Relaxed surfaces of RbAs (P212121)

Miller indices refer to the conventional cell with roughly a = 6.9 Å, b = 6.6 Å, c = 12.1 Å. A slab's termination, or an adsorbate's site, needn't be the most stable one. Unless it was free, the lattice is the bulk crystal's, which may come from another functional.

A (001) slab with H added as an adsorbate (8 As, 1 H and 8 Rb atoms, net moment 1 μB), relaxed in RPBE with the first 8 atoms held:
17
Lattice="6.8598 0 0 0 7.2811 0 0 0 27.4518" pbc="T T F"
Rb 2.733 0.799 6.812
As 6.252 0.451 8.044
Rb 4.645 4.674 8.4
As 1.108 6.014 8.905
As 4.511 1.26 9.729
Rb 1.05 2.611 10.311
As 2.847 6.808 10.613
Rb 6.296 6.507 11.954
Rb 3.939 2.602 13.091
As 0.432 2.966 14.324
Rb 2.483 5.953 14.656
As 5.91 4.935 15.177
As 1.875 1.869 15.883
Rb 5.352 1.194 16.871
As 4.832 4.759 17.416
Rb 1.407 4.362 18.135
H 5.753 5.726 18.257

A (001) slab with H added as an adsorbate (8 As, 1 H and 8 Rb atoms), relaxed in RPBE with the first 8 atoms held:
17
Lattice="6.8598 0 0 0 7.2811 0 0 0 27.4518" pbc="T T F"
Rb 2.733 0.799 6.812
As 6.252 0.451 8.044
Rb 4.645 4.674 8.4
As 1.108 6.014 8.905
As 4.511 1.26 9.729
Rb 1.05 2.611 10.311
As 2.847 6.808 10.613
Rb 6.296 6.507 11.954
Rb 4.049 2.717 13.049
As 0.671 2.986 14.398
Rb 2.431 6.233 14.454
As 6.005 4.776 15.213
As 2.225 2.116 16.131
Rb 5.642 0.823 16.728
As 3.984 4.072 16.736
H 4.671 3.369 17.961
Rb 0.816 4.439 18.331

A (001) slab with H added as an adsorbate (8 As, 1 H and 8 Rb atoms), relaxed in RPBE with the first 8 atoms held:
17
Lattice="6.8598 0 0 0 7.2811 0 0 0 27.4518" pbc="T T F"
Rb 2.733 0.799 6.812
As 6.252 0.451 8.044
Rb 4.645 4.674 8.4
As 1.108 6.014 8.905
As 4.511 1.26 9.729
Rb 1.05 2.611 10.311
As 2.847 6.808 10.613
Rb 6.296 6.507 11.954
Rb 3.926 2.811 13.065
As 0.49 3.14 14.213
As 5.732 4.856 15.208
Rb 1.996 6.359 15.52
As 2.112 2.561 16.026
As 4.056 3.942 16.756
Rb 5.636 0.752 17.069
H 0.822 6.897 18.456
Rb 0.526 4.279 18.739

A (001) slab with O added as an adsorbate (8 As, 1 O and 8 Rb atoms), relaxed in RPBE with the first 8 atoms held:
17
Lattice="6.8598 0 0 0 7.2811 0 0 0 27.4518" pbc="T T F"
Rb 2.733 0.799 6.812
As 6.252 0.451 8.044
Rb 4.645 4.674 8.4
As 1.108 6.014 8.905
As 4.511 1.26 9.729
Rb 1.05 2.611 10.311
As 2.847 6.808 10.613
Rb 6.296 6.507 11.954
Rb 4.033 2.816 13.031
As 0.635 3.127 14.316
Rb 2.339 6.278 14.645
As 5.872 4.881 15.233
As 2.259 2.315 16.047
Rb 5.626 1.032 16.702
As 3.998 4.162 16.876
O 4.805 3.263 18.155
Rb 0.536 4.224 18.368

A (001) slab with O added as an adsorbate (8 As, 1 O and 8 Rb atoms), relaxed in RPBE with the first 8 atoms held:
17
Lattice="6.8598 0 0 0 7.2811 0 0 0 27.4518" pbc="T T F"
Rb 2.733 0.799 6.812
As 6.252 0.451 8.044
Rb 4.645 4.674 8.4
As 1.108 6.014 8.905
As 4.511 1.26 9.729
Rb 1.05 2.611 10.311
As 2.847 6.808 10.613
Rb 6.296 6.507 11.954
Rb 3.969 2.67 13.053
As 0.557 2.9 14.377
Rb 2.372 6.083 14.751
As 5.903 4.753 15.119
As 2.267 2.274 16.131
As 4.227 3.87 16.878
Rb 5.241 0.48 16.965
O 3.489 5.427 17.343
Rb 0.955 4.549 18.168

A (001) slab (8 As and 8 Rb atoms), relaxed in RPBE with the first 8 atoms held:
16
Lattice="6.8598 0 0 0 7.2811 0 0 0 27.4518" pbc="T T F"
Rb 2.733 0.799 6.812
As 6.252 0.451 8.044
Rb 4.645 4.674 8.4
As 1.108 6.014 8.905
As 4.511 1.26 9.729
Rb 1.05 2.611 10.311
As 2.847 6.808 10.613
Rb 6.296 6.507 11.954
Rb 3.997 2.846 13.009
As 0.597 3.155 14.349
Rb 2.386 6.237 14.649
As 5.789 4.891 15.223
As 2.33 2.366 16.062
Rb 5.648 1.024 16.568
As 4.051 4.088 16.914
Rb 0.701 4.438 18.144

A (101) slab (16 As and 16 Rb atoms), relaxed in RPBE:
32
Lattice="6.8598 0 0 0 14.575 0 0 0 27.7114" pbc="T T F"
Rb 4.578 8.021 8.02
Rb 3.861 2.728 8.725
Rb 5.884 13.367 9.085
As 1.134 8.14 9.284
As 0.524 1.818 9.707
As 2.306 14.527 9.864
Rb 2.778 10.996 10.309
As 6.291 9.665 10.466
As 2.87 6.94 10.775
Rb 6.373 5.528 10.93
As 5.714 1.935 11.607
As 3.979 0.047 11.787
As 4.567 8.46 11.938
Rb 2.342 3.1 12.477
Rb 0.624 13.764 12.882
Rb 1.058 8.579 13.406
Rb 4.488 11.465 14.305
Rb 4.054 6.28 14.83
Rb 5.772 2.369 15.234
As 1.137 11.584 15.773
As 0.549 5.422 15.925
As 2.284 3.534 16.105
Rb 2.943 14.516 16.781
As 6.3 13.104 16.936
As 2.862 10.379 17.245
Rb 6.208 9.048 17.402
As 5.736 5.517 17.848
As 3.953 3.651 18.004
As 4.564 11.904 18.427
Rb 2.454 6.677 18.626
Rb 0.431 2.741 18.987
Rb 1.148 12.023 19.691

A (101) slab with H added as an adsorbate (16 As, 1 H and 16 Rb atoms, net moment 1 μB), relaxed in RPBE with the first 16 atoms held:
33
Lattice="6.8598 0 0 0 14.575 0 0 0 27.7114" pbc="T T F"
Rb 4.578 8.021 6.77
Rb 3.861 2.728 7.475
Rb 5.884 13.367 7.835
As 1.134 8.14 8.034
As 0.524 1.818 8.457
As 2.306 14.527 8.614
Rb 2.778 10.996 9.059
As 6.291 9.665 9.216
As 2.87 6.94 9.525
Rb 6.373 5.528 9.68
As 5.714 1.935 10.357
As 3.979 0.047 10.537
As 4.567 8.46 10.688
Rb 2.342 3.1 11.227
Rb 0.624 13.764 11.632
Rb 1.058 8.579 12.156
Rb 4.541 11.39 13.036
Rb 3.948 6.474 13.746
Rb 5.743 2.558 13.875
As 1.196 11.524 14.492
As 0.477 5.447 14.72
As 2.232 3.567 14.815
Rb 3.296 0.09 15.603
As 2.472 9.779 15.566
As 6.78 13.359 15.721
Rb 5.924 9.282 16.514
As 3.886 3.599 16.727
As 5.687 5.457 16.657
Rb 2.245 6.492 17.482
Rb 0.298 2.463 17.645
As 5.597 12.717 17.829
Rb 2.141 11.868 18.267
H 6.478 13.513 18.848

A (101) slab with H added as an adsorbate (16 As, 1 H and 16 Rb atoms, net moment 1 μB), relaxed in RPBE with the first 16 atoms held:
33
Lattice="6.8598 0 0 0 14.575 0 0 0 27.7114" pbc="T T F"
Rb 4.578 8.021 6.77
Rb 3.861 2.728 7.475
Rb 5.884 13.367 7.835
As 1.134 8.14 8.034
As 0.524 1.818 8.457
As 2.306 14.527 8.614
Rb 2.778 10.996 9.059
As 6.291 9.665 9.216
As 2.87 6.94 9.525
Rb 6.373 5.528 9.68
As 5.714 1.935 10.357
As 3.979 0.047 10.537
As 4.567 8.46 10.688
Rb 2.342 3.1 11.227
Rb 0.624 13.764 11.632
Rb 1.058 8.579 12.156
Rb 4.535 11.405 13.088
Rb 3.949 6.453 13.73
Rb 5.745 2.53 13.886
As 1.203 11.562 14.518
As 0.471 5.443 14.731
As 2.232 3.572 14.819
As 2.402 9.756 15.582
Rb 3.308 0.079 15.671
As 6.813 13.389 15.795
Rb 5.896 9.217 16.481
As 3.885 3.606 16.733
As 5.675 5.466 16.667
H 4.522 11.759 17.122
Rb 2.24 6.494 17.482
Rb 0.323 2.5 17.655
As 5.568 12.682 17.838
Rb 2.002 11.825 18.322

A (101) slab with H added as an adsorbate (16 As, 1 H and 16 Rb atoms, net moment 1 μB), relaxed in RPBE with the first 16 atoms held:
33
Lattice="6.8598 0 0 0 14.575 0 0 0 27.7114" pbc="T T F"
Rb 4.578 8.021 6.77
Rb 3.861 2.728 7.475
Rb 5.884 13.367 7.835
As 1.134 8.14 8.034
As 0.524 1.818 8.457
As 2.306 14.527 8.614
Rb 2.778 10.996 9.059
As 6.291 9.665 9.216
As 2.87 6.94 9.525
Rb 6.373 5.528 9.68
As 5.714 1.935 10.357
As 3.979 0.047 10.537
As 4.567 8.46 10.688
Rb 2.342 3.1 11.227
Rb 0.624 13.764 11.632
Rb 1.058 8.579 12.156
Rb 4.612 11.358 12.978
Rb 4.178 6.655 13.851
Rb 5.787 2.496 14.029
As 1.28 11.497 14.405
As 0.754 5.542 14.672
As 2.324 3.524 14.872
Rb 3.012 14.446 14.975
As 6.457 13.188 15.37
As 3.059 10.538 16.012
Rb 6.514 9.326 16.526
H 5.23 4.729 16.574
As 6.286 5.866 16.743
As 2.894 2.685 17.035
As 4.761 12.201 16.992
Rb 2.764 6.045 17.654
Rb 6.362 2.368 17.919
Rb 1.482 12.684 18.191

A (101) slab (16 As and 16 Rb atoms), relaxed in RPBE with the first 16 atoms held:
32
Lattice="6.8598 0 0 0 14.575 0 0 0 27.7114" pbc="T T F"
Rb 4.578 8.021 6.77
Rb 3.861 2.728 7.475
Rb 5.884 13.367 7.835
As 1.134 8.14 8.034
As 0.524 1.818 8.457
As 2.306 14.527 8.614
Rb 2.778 10.996 9.059
As 6.291 9.665 9.216
As 2.87 6.94 9.525
Rb 6.373 5.528 9.68
As 5.714 1.935 10.357
As 3.979 0.047 10.537
As 4.567 8.46 10.688
Rb 2.342 3.1 11.227
Rb 0.624 13.764 11.632
Rb 1.058 8.579 12.156
Rb 4.515 11.347 12.934
Rb 3.946 6.458 13.768
Rb 5.726 2.542 13.901
As 1.344 11.601 14.498
As 0.476 5.416 14.701
As 2.208 3.531 14.848
As 2.432 9.755 15.569
As 6.662 13.197 15.553
Rb 3.264 0.191 15.787
As 5.683 5.504 16.642
Rb 5.926 9.553 16.618
As 3.882 3.656 16.745
Rb 2.189 6.522 17.462
Rb 0.185 2.469 17.79
As 6.05 13.122 17.846
Rb 2.443 11.891 18.317

A (101) slab with O added as an adsorbate (16 As, 1 O and 16 Rb atoms), relaxed in RPBE with the first 16 atoms held:
33
Lattice="6.8598 0 0 0 14.575 0 0 0 27.7114" pbc="T T F"
Rb 4.578 8.021 6.77
Rb 3.861 2.728 7.475
Rb 5.884 13.367 7.835
As 1.134 8.14 8.034
As 0.524 1.818 8.457
As 2.306 14.527 8.614
Rb 2.778 10.996 9.059
As 6.291 9.665 9.216
As 2.87 6.94 9.525
Rb 6.373 5.528 9.68
As 5.714 1.935 10.357
As 3.979 0.047 10.537
As 4.567 8.46 10.688
Rb 2.342 3.1 11.227
Rb 0.624 13.764 11.632
Rb 1.058 8.579 12.156
Rb 4.52 11.446 13.031
Rb 4.034 6.297 13.605
Rb 5.761 2.373 13.979
As 1.172 11.588 14.471
As 0.526 5.403 14.68
As 2.261 3.519 14.844
Rb 2.9 0.01 15.52
As 6.378 13.104 15.683
As 2.782 10.315 15.921
Rb 6.138 9.046 16.237
As 5.715 5.48 16.601
As 3.926 3.622 16.751
As 4.478 11.975 17.127
Rb 2.428 6.658 17.4
Rb 0.411 2.72 17.749
O 5.317 10.853 18.192
Rb 1.004 11.807 18.564

A (101) slab with O added as an adsorbate (16 As, 1 O and 16 Rb atoms), relaxed in RPBE with the first 16 atoms held:
33
Lattice="6.8598 0 0 0 14.575 0 0 0 27.7114" pbc="T T F"
Rb 4.578 8.021 6.77
Rb 3.861 2.728 7.475
Rb 5.884 13.367 7.835
As 1.134 8.14 8.034
As 0.524 1.818 8.457
As 2.306 14.527 8.614
Rb 2.778 10.996 9.059
As 6.291 9.665 9.216
As 2.87 6.94 9.525
Rb 6.373 5.528 9.68
As 5.714 1.935 10.357
As 3.979 0.047 10.537
As 4.567 8.46 10.688
Rb 2.342 3.1 11.227
Rb 0.624 13.764 11.632
Rb 1.058 8.579 12.156
Rb 4.07 6.177 13.245
Rb 4.467 11.425 13.176
Rb 5.888 2.198 14.127
As 0.781 5.299 14.41
As 1.082 11.58 14.611
As 2.481 3.455 14.885
Rb 2.864 14.526 15.62
As 6.26 13.147 15.729
As 5.763 5.736 16.113
As 2.819 10.461 16.134
Rb 6.193 9.131 16.497
As 4.077 3.811 16.777
Rb 2.44 6.887 17.215
As 4.519 12.014 17.265
O 6.589 6.113 17.642
Rb 0.554 3.446 17.97
Rb 1.104 12.198 18.541
